Relaxed crystal structures

Ba4NiCoN4 (P4/mmm), relaxed in PBE:
{"group": "P4/mmm", "cell": {"a": 4.101, "c": 12.834}, "sites": [["Co", "1a", 0, 0, 0], ["Ni", "1d", 0.5, 0.5, 0.5], ["N", "2g", 0, 0, 0.1339], ["N", "2h", 0.5, 0.5, 0.3632], ["Ba", "2h", 0.5, 0.5, 0.1424], ["Ba", "2g", 0, 0, 0.3549]]}
